Relaxed structures from a DFT study of Rh(cyclo[C(CHCH3)CHCHCHCH])(chd) adsorbed on Rh(211)

They can include metastable forms and reference structures, such as a clean host or a free molecule. Learned potentials proposed many of the starting structures, and made any amorphous part.

A slab (C13H16Rh121), relaxed in rev-vdW-DF2 with the first 60 atoms held:
150
Lattice="13.4753 0 0 -2.6951 13.2031 0 0 0 25" pbc="T T F"
Rh 6.738 0 6
Rh -0.27 1.32 6
Rh 6.199 2.641 6
Rh -0.808 3.961 6
Rh 5.66 5.281 6
Rh -1.347 6.601 6
Rh 5.121 7.922 6
Rh -1.887 9.242 6
Rh 4.582 10.562 6
Rh -2.426 11.883 6
Rh 2.156 0.44 6.778
Rh 8.624 1.76 6.778
Rh 1.617 3.081 6.778
Rh 8.085 4.401 6.778
Rh 1.078 5.721 6.778
Rh 7.546 7.042 6.778
Rh 0.539 8.362 6.778
Rh 7.007 9.682 6.778
Rh 0 11.002 6.778
Rh 6.468 12.323 6.778
Rh 11.05 0.88 7.556
Rh 4.043 2.2 7.556
Rh 10.511 3.521 7.556
Rh 3.504 4.841 7.556
Rh 9.972 6.161 7.556
Rh 2.965 7.482 7.556
Rh 9.433 8.802 7.556
Rh 2.426 10.122 7.556
Rh 8.894 11.443 7.556
Rh 1.887 12.763 7.556
Rh 0 0 8.334
Rh 6.468 1.32 8.334
Rh -0.539 2.641 8.334
Rh 5.929 3.961 8.334
Rh -1.078 5.281 8.334
Rh 5.39 6.601 8.334
Rh -1.617 7.922 8.334
Rh 4.851 9.242 8.334
Rh -2.156 10.562 8.334
Rh 4.312 11.883 8.334
Rh 8.894 0.44 9.112
Rh 1.887 1.76 9.112
Rh 8.355 3.081 9.112
Rh 1.347 4.401 9.112
Rh 7.816 5.721 9.112
Rh 0.808 7.042 9.112
Rh 7.277 8.362 9.112
Rh 0.27 9.682 9.112
Rh 6.738 11.002 9.112
Rh -0.269 12.323 9.112
Rh 4.312 0.88 9.89
Rh 10.78 2.2 9.89
Rh 3.773 3.521 9.89
Rh 10.241 4.841 9.89
Rh 3.234 6.161 9.89
Rh 9.702 7.482 9.89
Rh 2.695 8.802 9.89
Rh 9.163 10.122 9.89
Rh 2.156 11.443 9.89
Rh 8.624 12.763 9.89
Rh 6.175 2.631 10.649
Rh 5.634 5.282 10.64
Rh 12.12 6.603 10.65
Rh 11.581 9.239 10.645
Rh 11.033 11.882 10.649
Rh 4.019 13.194 10.647
Rh 13.19 1.321 10.652
Rh 12.649 3.965 10.655
Rh 5.095 7.932 10.66
Rh 4.559 10.552 10.672
Rh 2.128 0.444 11.399
Rh 8.592 1.756 11.395
Rh 1.59 3.084 11.404
Rh 8.05 4.4 11.398
Rh 1.06 5.717 11.403
Rh 7.511 7.042 11.405
Rh 0.516 8.357 11.406
Rh 6.966 9.666 11.422
Rh -0.03 11.002 11.398
Rh 6.436 12.312 11.389
Rh 11.051 0.886 12.17
Rh 4.033 2.207 12.2
Rh 10.507 3.522 12.174
Rh 3.5 4.845 12.208
Rh 9.963 6.16 12.171
Rh 2.976 7.474 12.199
Rh 9.416 8.797 12.175
Rh 2.423 10.129 12.193
Rh 8.89 11.441 12.169
Rh 1.879 12.777 12.218
Rh 13.468 0.004 13.035
Rh 6.47 1.312 13.002
Rh -0.541 2.653 13.035
Rh 5.943 3.937 12.971
Rh -1.079 5.288 13.047
Rh 5.399 6.599 12.985
Rh 11.838 7.924 13.035
Rh 11.296 10.57 13.027
Rh 4.322 11.893 13.022
Rh 4.854 9.264 13.253
Rh 8.893 0.448 13.693
Rh 1.849 1.77 13.686
Rh 8.349 3.074 13.71
Rh 1.336 4.422 13.708
Rh 7.815 5.702 13.745
Rh 0.786 7.025 13.697
Rh 0.192 9.695 13.689
Rh 6.761 11.043 13.692
Rh -0.311 12.328 13.694
Rh 7.258 8.319 13.797
Rh 10.732 2.192 14.412
Rh 10.198 4.822 14.414
Rh 9.668 7.46 14.416
Rh 2.537 8.801 14.426
Rh 9.135 10.122 14.412
Rh 2.068 11.446 14.41
Rh 8.587 12.768 14.415
Rh 4.268 0.862 14.487
Rh 3.71 3.513 14.483
Rh 3.279 6.218 14.537
Rh 5.685 5.126 15.253
C 5.155 9.26 15.45
H 6.731 2.028 15.584
C 6.231 8.268 15.666
H 5.366 10.314 15.688
C 3.907 8.698 16.024
C 5.583 7.023 16.168
H 7.108 8.599 16.246
C 4.138 7.27 16.295
C 2.789 9.503 16.436
C 5.018 1.052 16.495
C 3.811 1.808 16.522
H 3.011 10.584 16.507
C 6.341 1.785 16.596
C 3.817 3.26 16.592
H 2.866 1.305 16.748
H 4.976 0.038 16.908
H 2.875 3.722 16.913
C 5.053 3.972 16.942
H 7.1 1.129 17.05
H 6.122 6.519 16.996
H 3.565 6.767 17.085
H 1.475 7.963 17.22
H 7.177 3.645 17.324
H 0.814 9.607 17.293
C 6.22 3.096 17.383
C 1.735 9.016 17.395
H 4.857 4.792 17.651
H 2.085 9.117 18.439
H 6.065 2.866 18.457

A slab (C13H16Rh121), relaxed in rev-vdW-DF2 with the first 60 atoms held:
150
Lattice="13.4753 0 0 -2.6951 13.2031 0 0 0 25" pbc="T T F"
Rh 6.738 0 6
Rh -0.27 1.32 6
Rh 6.199 2.641 6
Rh -0.808 3.961 6
Rh 5.66 5.281 6
Rh -1.347 6.601 6
Rh 5.121 7.922 6
Rh -1.887 9.242 6
Rh 4.582 10.562 6
Rh -2.426 11.883 6
Rh 2.156 0.44 6.778
Rh 8.624 1.76 6.778
Rh 1.617 3.081 6.778
Rh 8.085 4.401 6.778
Rh 1.078 5.721 6.778
Rh 7.546 7.042 6.778
Rh 0.539 8.362 6.778
Rh 7.007 9.682 6.778
Rh 0 11.002 6.778
Rh 6.468 12.323 6.778
Rh 11.05 0.88 7.556
Rh 4.043 2.2 7.556
Rh 10.511 3.521 7.556
Rh 3.504 4.841 7.556
Rh 9.972 6.161 7.556
Rh 2.965 7.482 7.556
Rh 9.433 8.802 7.556
Rh 2.426 10.122 7.556
Rh 8.894 11.443 7.556
Rh 1.887 12.763 7.556
Rh 0 0 8.334
Rh 6.468 1.32 8.334
Rh -0.539 2.641 8.334
Rh 5.929 3.961 8.334
Rh -1.078 5.281 8.334
Rh 5.39 6.601 8.334
Rh -1.617 7.922 8.334
Rh 4.851 9.242 8.334
Rh -2.156 10.562 8.334
Rh 4.312 11.883 8.334
Rh 8.894 0.44 9.112
Rh 1.887 1.76 9.112
Rh 8.355 3.081 9.112
Rh 1.347 4.401 9.112
Rh 7.816 5.721 9.112
Rh 0.808 7.042 9.112
Rh 7.277 8.362 9.112
Rh 0.27 9.682 9.112
Rh 6.738 11.002 9.112
Rh -0.269 12.323 9.112
Rh 4.312 0.88 9.89
Rh 10.78 2.2 9.89
Rh 3.773 3.521 9.89
Rh 10.241 4.841 9.89
Rh 3.234 6.161 9.89
Rh 9.702 7.482 9.89
Rh 2.695 8.802 9.89
Rh 9.163 10.122 9.89
Rh 2.156 11.443 9.89
Rh 8.624 12.763 9.89
Rh 13.191 1.307 10.64
Rh 6.718 0.001 10.664
Rh 6.185 2.639 10.657
Rh 12.65 3.949 10.651
Rh 5.647 5.279 10.651
Rh 12.105 6.59 10.666
Rh 5.098 7.917 10.653
Rh 11.565 9.237 10.65
Rh 4.562 10.564 10.652
Rh 11.029 11.879 10.654
Rh 2.124 0.448 11.423
Rh 8.608 1.764 11.396
Rh 1.593 3.062 11.428
Rh 8.057 4.399 11.4
Rh 1.05 5.697 11.414
Rh 7.515 7.036 11.397
Rh 0.51 8.351 11.393
Rh 6.975 9.678 11.396
Rh -0.034 11.003 11.392
Rh 6.44 12.327 11.4
Rh 11.05 0.899 12.191
Rh 4.043 2.2 12.18
Rh 10.509 3.536 12.188
Rh 3.483 4.82 12.195
Rh 9.966 6.16 12.2
Rh 2.963 7.473 12.177
Rh 9.428 8.784 12.203
Rh 2.424 10.134 12.174
Rh 8.891 11.436 12.185
Rh 1.885 12.788 12.194
Rh 6.482 1.337 13.046
Rh -0.524 2.617 13.009
Rh 5.929 3.961 13.032
Rh -1.074 5.286 13.028
Rh 5.37 6.604 13.037
Rh 11.851 7.919 13.016
Rh 4.848 9.252 13.036
Rh 11.313 10.546 13.029
Rh 4.307 11.893 13.036
Rh 10.772 13.193 13.023
Rh 8.898 0.462 13.704
Rh 8.355 3.081 13.702
Rh 7.764 5.722 13.679
Rh 0.806 7.061 13.708
Rh 7.24 8.37 13.691
Rh 0.253 9.669 13.688
Rh 6.717 11.019 13.694
Rh -0.284 12.27 13.673
Rh 1.85 1.725 13.811
Rh 1.319 4.412 13.771
Rh 3.78 3.525 14.442
Rh 3.182 6.184 14.418
Rh 2.643 8.801 14.412
Rh 9.092 10.136 14.41
Rh 2.107 11.397 14.406
Rh 8.566 12.76 14.42
Rh 4.246 0.828 14.47
Rh 10.799 2.221 14.46
Rh 10.161 4.832 14.484
Rh 9.605 7.509 14.49
Rh 12.641 4.076 15.287
H -1.051 7.031 15.44
C 1.721 1.345 15.942
H 0.769 0.831 16.106
C 3.016 0.69 16.242
C 1.872 2.759 16.242
C 3.302 3.02 16.437
C 3.98 1.722 16.503
C 9.429 6.439 16.46
C -1.187 6.848 16.53
C 10.305 5.28 16.565
H 8.359 6.257 16.597
C 9.932 7.771 16.586
H 0.376 12.875 16.631
C 0.805 3.648 16.66
C 11.748 5.441 16.736
H -1.727 8.935 16.708
H 1.85 5.539 16.93
H 9.219 8.526 16.938
H 4.933 1.583 17.015
H 3.659 3.869 17.023
H 9.855 4.393 17.031
H -0.19 6.962 16.977
C 11.358 7.958 17.04
H -0.02 3.046 17.114
C 1.285 4.8 17.528
H 12.102 4.939 17.65
H 0.465 5.328 18.021
H 11.358 7.976 18.149
H 1.957 4.434 18.324

A slab (C13H16Rh121), relaxed in rev-vdW-DF2 with the first 60 atoms held:
150
Lattice="13.4753 0 0 -2.6951 13.2031 0 0 0 25" pbc="T T F"
Rh 6.738 0 6
Rh -0.27 1.32 6
Rh 6.199 2.641 6
Rh -0.808 3.961 6
Rh 5.66 5.281 6
Rh -1.347 6.601 6
Rh 5.121 7.922 6
Rh -1.887 9.242 6
Rh 4.582 10.562 6
Rh -2.426 11.883 6
Rh 2.156 0.44 6.778
Rh 8.624 1.76 6.778
Rh 1.617 3.081 6.778
Rh 8.085 4.401 6.778
Rh 1.078 5.721 6.778
Rh 7.546 7.042 6.778
Rh 0.539 8.362 6.778
Rh 7.007 9.682 6.778
Rh 0 11.002 6.778
Rh 6.468 12.323 6.778
Rh 11.05 0.88 7.556
Rh 4.043 2.2 7.556
Rh 10.511 3.521 7.556
Rh 3.504 4.841 7.556
Rh 9.972 6.161 7.556
Rh 2.965 7.482 7.556
Rh 9.433 8.802 7.556
Rh 2.426 10.122 7.556
Rh 8.894 11.443 7.556
Rh 1.887 12.763 7.556
Rh 0 0 8.334
Rh 6.468 1.32 8.334
Rh -0.539 2.641 8.334
Rh 5.929 3.961 8.334
Rh -1.078 5.281 8.334
Rh 5.39 6.601 8.334
Rh -1.617 7.922 8.334
Rh 4.851 9.242 8.334
Rh -2.156 10.562 8.334
Rh 4.312 11.883 8.334
Rh 8.894 0.44 9.112
Rh 1.887 1.76 9.112
Rh 8.355 3.081 9.112
Rh 1.347 4.401 9.112
Rh 7.816 5.721 9.112
Rh 0.808 7.042 9.112
Rh 7.277 8.362 9.112
Rh 0.27 9.682 9.112
Rh 6.738 11.002 9.112
Rh -0.269 12.323 9.112
Rh 4.312 0.88 9.89
Rh 10.78 2.2 9.89
Rh 3.773 3.521 9.89
Rh 10.241 4.841 9.89
Rh 3.234 6.161 9.89
Rh 9.702 7.482 9.89
Rh 2.695 8.802 9.89
Rh 9.163 10.122 9.89
Rh 2.156 11.443 9.89
Rh 8.624 12.763 9.89
Rh 5.102 7.919 10.648
Rh 11.567 9.239 10.649
Rh 4.563 10.56 10.649
Rh 6.718 0.003 10.666
Rh 13.19 1.319 10.661
Rh 6.182 2.635 10.663
Rh 12.66 3.954 10.659
Rh 5.642 5.275 10.661
Rh 12.109 6.594 10.652
Rh 11.031 11.884 10.657
Rh 2.13 0.446 11.411
Rh 8.604 1.771 11.43
Rh 1.606 3.057 11.417
Rh 8.066 4.381 11.427
Rh 1.058 5.705 11.388
Rh 7.519 7.027 11.398
Rh 0.505 8.351 11.386
Rh 6.975 9.677 11.391
Rh -0.038 11.007 11.401
Rh 6.436 12.328 11.399
Rh 11.05 0.899 12.197
Rh 4.027 2.196 12.213
Rh 10.504 3.514 12.195
Rh 3.5 4.831 12.18
Rh 9.977 6.143 12.188
Rh 2.962 7.48 12.166
Rh 9.427 8.793 12.17
Rh 2.417 10.121 12.167
Rh 8.889 11.453 12.174
Rh 1.883 12.769 12.183
Rh -0.001 0.006 13.032
Rh 6.48 1.306 13.049
Rh -0.527 2.65 13.038
Rh 5.948 3.989 13.021
Rh -1.074 5.288 13.015
Rh 5.385 6.614 13.027
Rh 11.853 7.917 13.032
Rh 4.845 9.245 13.036
Rh 11.302 10.548 13.031
Rh 4.306 11.881 13.029
Rh 8.892 0.398 13.7
Rh 1.334 4.413 13.682
Rh 7.806 5.765 13.698
Rh 0.784 7.042 13.685
Rh 7.251 8.373 13.693
Rh 0.243 9.656 13.684
Rh 6.72 10.989 13.691
Rh -0.283 12.281 13.671
Rh 1.856 1.769 13.826
Rh 8.272 3.096 13.964
Rh 10.225 4.863 14.436
Rh 3.167 6.199 14.403
Rh 9.642 7.516 14.404
Rh 2.631 8.784 14.403
Rh 9.104 10.112 14.408
Rh 2.113 11.364 14.399
Rh 8.578 12.715 14.411
Rh 4.29 0.759 14.518
Rh 10.718 2.161 14.465
Rh 3.752 3.629 14.47
Rh 5.968 2.63 15.243
C 1.674 1.439 15.926
H 0.662 1.008 15.955
C 2.725 0.438 16.112
C 8.634 3.284 16.236
H 3.329 4.087 16.176
H -0.266 12.583 16.159
C 9.656 2.207 16.348
C 9.395 4.56 16.35
C 10.953 2.804 16.515
C 10.791 4.256 16.49
H 1.127 3.436 16.588
C 4.003 0.789 16.653
H 9.383 1.204 16.679
H 6.631 5.229 16.717
H 8.934 5.475 16.717
C 7.287 3.15 16.802
H 11.552 4.95 16.848
C 4.38 2.168 16.899
H 11.828 2.308 16.937
C 1.829 2.631 16.859
C 3.254 3.191 16.925
H 4.625 0.005 17.095
H 7.203 2.244 17.429
C 6.712 4.404 17.444
H 5.095 2.273 17.72
H 3.369 3.814 17.831
H 1.548 2.285 17.876
H 5.714 4.24 17.866
H 7.364 4.749 18.268

A slab (C13H16Rh121), relaxed in rev-vdW-DF2 with the first 60 atoms held:
150
Lattice="13.4753 0 0 -2.6951 13.2031 0 0 0 25" pbc="T T F"
Rh 6.738 0 6
Rh -0.27 1.32 6
Rh 6.199 2.641 6
Rh -0.808 3.961 6
Rh 5.66 5.281 6
Rh -1.347 6.601 6
Rh 5.121 7.922 6
Rh -1.887 9.242 6
Rh 4.582 10.562 6
Rh -2.426 11.883 6
Rh 2.156 0.44 6.778
Rh 8.624 1.76 6.778
Rh 1.617 3.081 6.778
Rh 8.085 4.401 6.778
Rh 1.078 5.721 6.778
Rh 7.546 7.042 6.778
Rh 0.539 8.362 6.778
Rh 7.007 9.682 6.778
Rh 0 11.002 6.778
Rh 6.468 12.323 6.778
Rh 11.05 0.88 7.556
Rh 4.043 2.2 7.556
Rh 10.511 3.521 7.556
Rh 3.504 4.841 7.556
Rh 9.972 6.161 7.556
Rh 2.965 7.482 7.556
Rh 9.433 8.802 7.556
Rh 2.426 10.122 7.556
Rh 8.894 11.443 7.556
Rh 1.887 12.763 7.556
Rh 0 0 8.334
Rh 6.468 1.32 8.334
Rh -0.539 2.641 8.334
Rh 5.929 3.961 8.334
Rh -1.078 5.281 8.334
Rh 5.39 6.601 8.334
Rh -1.617 7.922 8.334
Rh 4.851 9.242 8.334
Rh -2.156 10.562 8.334
Rh 4.312 11.883 8.334
Rh 8.894 0.44 9.112
Rh 1.887 1.76 9.112
Rh 8.355 3.081 9.112
Rh 1.347 4.401 9.112
Rh 7.816 5.721 9.112
Rh 0.808 7.042 9.112
Rh 7.277 8.362 9.112
Rh 0.27 9.682 9.112
Rh 6.738 11.002 9.112
Rh -0.269 12.323 9.112
Rh 4.312 0.88 9.89
Rh 10.78 2.2 9.89
Rh 3.773 3.521 9.89
Rh 10.241 4.841 9.89
Rh 3.234 6.161 9.89
Rh 9.702 7.482 9.89
Rh 2.695 8.802 9.89
Rh 9.163 10.122 9.89
Rh 2.156 11.443 9.89
Rh 8.624 12.763 9.89
Rh 12.647 3.954 10.648
Rh 12.11 6.593 10.643
Rh 13.185 1.311 10.66
Rh 6.179 2.639 10.65
Rh 5.639 5.28 10.653
Rh 5.1 7.923 10.664
Rh 11.571 9.236 10.661
Rh 4.573 10.561 10.654
Rh 11.032 11.874 10.671
Rh 4.025 13.197 10.654
Rh 2.138 0.429 11.389
Rh 8.595 1.748 11.398
Rh 1.584 3.072 11.391
Rh 8.055 4.401 11.398
Rh 1.046 5.721 11.396
Rh 7.516 7.048 11.398
Rh 0.51 8.365 11.42
Rh 6.977 9.69 11.424
Rh -0.022 10.986 11.416
Rh 6.446 12.308 11.418
Rh 11.057 0.86 12.205
Rh 4.042 2.197 12.174
Rh 10.511 3.512 12.178
Rh 3.496 4.851 12.18
Rh 9.973 6.17 12.177
Rh 2.963 7.5 12.2
Rh 9.425 8.815 12.181
Rh 2.408 10.117 12.182
Rh 8.885 11.441 12.186
Rh 1.887 12.738 12.195
Rh 6.458 1.331 13.028
Rh 12.934 2.637 13.038
Rh 5.916 3.956 13.028
Rh -1.075 5.271 13.027
Rh 5.395 6.601 13.038
Rh -1.591 7.898 13.018
Rh 4.837 9.249 13.036
Rh 4.307 11.89 13.014
Rh -2.69 13.2 13.035
Rh -2.147 10.578 13.058
Rh 8.86 0.472 13.682
Rh 1.872 1.764 13.694
Rh 8.33 3.094 13.693
Rh 1.335 4.383 13.693
Rh 7.817 5.725 13.698
Rh 0.81 7.01 13.687
Rh 7.26 8.322 13.677
Rh -0.284 12.358 13.698
Rh 6.657 11.02 13.824
Rh 0.217 9.716 13.908
Rh 4.259 0.887 14.412
Rh 10.711 2.222 14.41
Rh 3.716 3.502 14.414
Rh 10.188 4.825 14.411
Rh 3.197 6.115 14.412
Rh 9.706 7.45 14.439
Rh 2.16 11.491 14.422
Rh 2.649 8.746 14.503
Rh 9.067 10.101 14.462
Rh 8.561 12.775 14.475
Rh 11.417 9.188 15.274
H 0.172 7.05 15.692
C 6.802 11.084 15.992
C 0.349 9.956 16.134
C 1.821 9.864 16.198
C 7.768 9.998 16.215
H 5.752 10.966 16.28
C 7.533 12.336 16.306
H 7.452 8.979 16.444
H 2.362 10.827 16.413
H -0.022 10.963 16.364
C 2.461 8.644 16.613
C 9.064 10.552 16.56
C 8.911 12.019 16.551
H 9.721 0.027 16.672
C 0.166 7.503 16.719
C -0.478 8.871 16.679
H 3.473 8.728 17.029
C 10.228 9.79 17.025
H 9.641 12.682 17.018
H 2.09 6.562 17.074
C 1.616 7.549 17.231
H 9.28 7.837 17.248
H -0.432 6.804 17.323
H 10.95 10.454 17.528
H -0.94 9.14 17.64
C 9.9 8.54 17.829
H 10.804 7.995 18.131
H 1.609 7.716 18.328
H 9.338 8.8 18.745

A slab (C13H16Rh121), relaxed in rev-vdW-DF2 with the first 60 atoms held:
150
Lattice="13.4753 0 0 -2.6951 13.2031 0 0 0 25" pbc="T T F"
Rh 6.738 0 6
Rh -0.27 1.32 6
Rh 6.199 2.641 6
Rh -0.808 3.961 6
Rh 5.66 5.281 6
Rh -1.347 6.601 6
Rh 5.121 7.922 6
Rh -1.887 9.242 6
Rh 4.582 10.562 6
Rh -2.426 11.883 6
Rh 2.156 0.44 6.778
Rh 8.624 1.76 6.778
Rh 1.617 3.081 6.778
Rh 8.085 4.401 6.778
Rh 1.078 5.721 6.778
Rh 7.546 7.042 6.778
Rh 0.539 8.362 6.778
Rh 7.007 9.682 6.778
Rh 0 11.002 6.778
Rh 6.468 12.323 6.778
Rh 11.05 0.88 7.556
Rh 4.043 2.2 7.556
Rh 10.511 3.521 7.556
Rh 3.504 4.841 7.556
Rh 9.972 6.161 7.556
Rh 2.965 7.482 7.556
Rh 9.433 8.802 7.556
Rh 2.426 10.122 7.556
Rh 8.894 11.443 7.556
Rh 1.887 12.763 7.556
Rh 0 0 8.334
Rh 6.468 1.32 8.334
Rh -0.539 2.641 8.334
Rh 5.929 3.961 8.334
Rh -1.078 5.281 8.334
Rh 5.39 6.601 8.334
Rh -1.617 7.922 8.334
Rh 4.851 9.242 8.334
Rh -2.156 10.562 8.334
Rh 4.312 11.883 8.334
Rh 8.894 0.44 9.112
Rh 1.887 1.76 9.112
Rh 8.355 3.081 9.112
Rh 1.347 4.401 9.112
Rh 7.816 5.721 9.112
Rh 0.808 7.042 9.112
Rh 7.277 8.362 9.112
Rh 0.27 9.682 9.112
Rh 6.738 11.002 9.112
Rh -0.269 12.323 9.112
Rh 4.312 0.88 9.89
Rh 10.78 2.2 9.89
Rh 3.773 3.521 9.89
Rh 10.241 4.841 9.89
Rh 3.234 6.161 9.89
Rh 9.702 7.482 9.89
Rh 2.695 8.802 9.89
Rh 9.163 10.122 9.89
Rh 2.156 11.443 9.89
Rh 8.624 12.763 9.89
Rh 5.099 7.919 10.649
Rh 11.569 9.238 10.648
Rh 6.719 -0.001 10.66
Rh 13.19 1.319 10.652
Rh 6.185 2.639 10.654
Rh 12.651 3.95 10.674
Rh 5.643 5.278 10.655
Rh 12.111 6.593 10.664
Rh 4.562 10.562 10.65
Rh 11.03 11.884 10.657
Rh 2.122 0.445 11.416
Rh 8.609 1.763 11.391
Rh 8.072 4.397 11.385
Rh 1.054 5.694 11.43
Rh 7.519 7.032 11.393
Rh 0.514 8.346 11.395
Rh 6.973 9.677 11.39
Rh -0.035 11.002 11.395
Rh 6.438 12.325 11.396
Rh 1.585 3.076 11.455
Rh 11.05 0.899 12.192
Rh 4.046 2.193 12.166
Rh 10.505 3.538 12.205
Rh 3.492 4.823 12.195
Rh 9.968 6.156 12.194
Rh 2.967 7.464 12.177
Rh 9.428 8.789 12.187
Rh 2.419 10.129 12.17
Rh 8.89 11.442 12.174
Rh 1.884 12.784 12.189
Rh 13.473 -0.001 13.032
Rh 6.486 1.331 13.035
Rh 5.942 3.964 13.028
Rh -1.083 5.301 13.022
Rh 5.374 6.609 13.026
Rh -1.613 7.92 13.023
Rh 4.847 9.248 13.034
Rh 11.309 10.553 13.033
Rh 4.301 11.885 13.034
Rh -0.531 2.635 13.084
Rh 8.881 0.443 13.695
Rh 8.335 3.074 13.688
Rh 7.769 5.722 13.663
Rh 0.8 7.058 13.704
Rh 7.243 8.368 13.684
Rh 0.247 9.668 13.691
Rh 6.716 11.008 13.689
Rh -0.281 12.278 13.678
Rh 1.875 1.717 13.789
Rh 1.326 4.426 13.977
Rh 10.752 2.168 14.444
Rh 3.789 3.489 14.414
Rh 3.205 6.213 14.422
Rh 9.632 7.515 14.411
Rh 2.643 8.814 14.402
Rh 9.085 10.123 14.405
Rh 2.107 11.393 14.402
Rh 8.558 12.745 14.415
Rh 4.293 0.82 14.469
Rh 10.107 4.857 14.58
Rh 12.45 4.032 15.316
C 2.007 1.662 15.934
H -1.289 6.927 16.047
C 1.624 4.189 16.11
H 0.974 1.418 16.216
C 2.519 3.036 16.156
C 3.12 0.759 16.286
C 3.914 2.961 16.523
H 0.624 3.842 16.486
C 9.434 5.7 16.48
H 3.05 5.839 16.474
H 8.355 5.886 16.491
C 4.278 1.549 16.586
C 9.845 4.344 16.649
H 10.052 7.799 16.593
H 0.268 12.936 16.62
H 9.094 3.554 16.741
C 2.062 5.44 16.842
H 1.324 6.247 16.759
H 4.494 3.75 17.003
C 11.793 6.556 17.012
H 5.18 1.184 17.077
C 11.202 4.053 17.102
C 10.279 6.81 17.069
C 12.155 5.097 17.204
H 11.382 3.094 17.599
H -0.451 4.909 17.841
H -1.18 7.158 17.789
H 2.248 5.235 17.915
H 9.951 6.942 18.12
